Relaxed crystal structures

Mn(OH)4 (Pc), relaxed in r2SCAN+rVV10:
{"group": "Pc", "cell": {"a": 6.192, "b": 4.566, "c": 5.378, "beta": 124.08}, "sites": [["Mn", "2a", 0, 0.249, 0], ["O", "2a", 0.3184, 0.0778, 0.2108], ["O", "2a", 0.6863, 0.4738, 0.776], ["O", "2a", 0.8603, 0.0369, 0.1841], ["O", "2a", 0.1349, 0.534, 0.3114], ["H", "2a", 0.3669, 0.0198, 0.4111], ["H", "2a", 0.6337, 0.5366, 0.9078], ["H", "2a", 0.7784, 0.1976, 0.2327], ["H", "2a", 0.3186, 0.4895, 0.4649]]}

Mn(OH)3·H2O (Pc), relaxed in r2SCAN+rVV10:
{"group": "Pc", "cell": {"a": 4.985, "b": 4.815, "c": 5.863, "beta": 95.92}, "sites": [["Mn", "2a", 0, 0.2526, 0], ["O", "2a", 0.3126, -0.0072, 0.041], ["O", "2a", 0.6971, 0.496, 0.9543], ["O", "2a", 0.831, 0.0522, 0.2295], ["O", "2a", 0.1754, 0.5602, 0.2637], ["H", "2a", 0.257, -0.1756, 0.1277], ["H", "2a", 0.6592, 0.5573, 0.1049], ["H", "2a", 0.7832, 0.2055, 0.3318], ["H", "2a", 0.3568, 0.5103, 0.3342], ["H", "2a", 0.4969, 0.0406, 0.1109]]}

Ga(OH)3·H2O (Pc), no spin, relaxed in r2SCAN+rVV10:
{"group": "Pc", "cell": {"a": 5.092, "b": 4.674, "c": 5.638, "beta": 97.66}, "sites": [["Ga", "2a", 0, 0.2528, 0], ["O", "2a", 0.3254, 0.0007, 0.042], ["O", "2a", 0.6897, 0.491, 0.9503], ["O", "2a", 0.8532, 0.0357, 0.2599], ["O", "2a", 0.1668, 0.5411, 0.2441], ["H", "2a", 0.2661, -0.1781, 0.1179], ["H", "2a", 0.6528, 0.5445, 0.1084], ["H", "2a", 0.7968, 0.1986, 0.3556], ["H", "2a", 0.3456, 0.4884, 0.3191], ["H", "2a", 0.5, 0.0458, 0.1305]]}

Mn2(OH)3I (P21/m), relaxed in r2SCAN+rVV10:
{"group": "P2_1/m", "cell": {"a": 6.448, "b": 6.709, "c": 5.847, "beta": 93.2}, "sites": [["Mn", "2a", 0, 0, 0], ["Mn", "2e", 0.0013, 0.25, 0.5231], ["I", "2e", 0.3578, 0.25, 0.1968], ["O", "2e", 0.149, 0.75, 0.1558], ["O", "4f", 0.1408, -0.0151, 0.6817], ["H", "2e", 0.2979, 0.75, 0.1447], ["H", "4f", 0.2903, 0.9726, 0.7002]]}
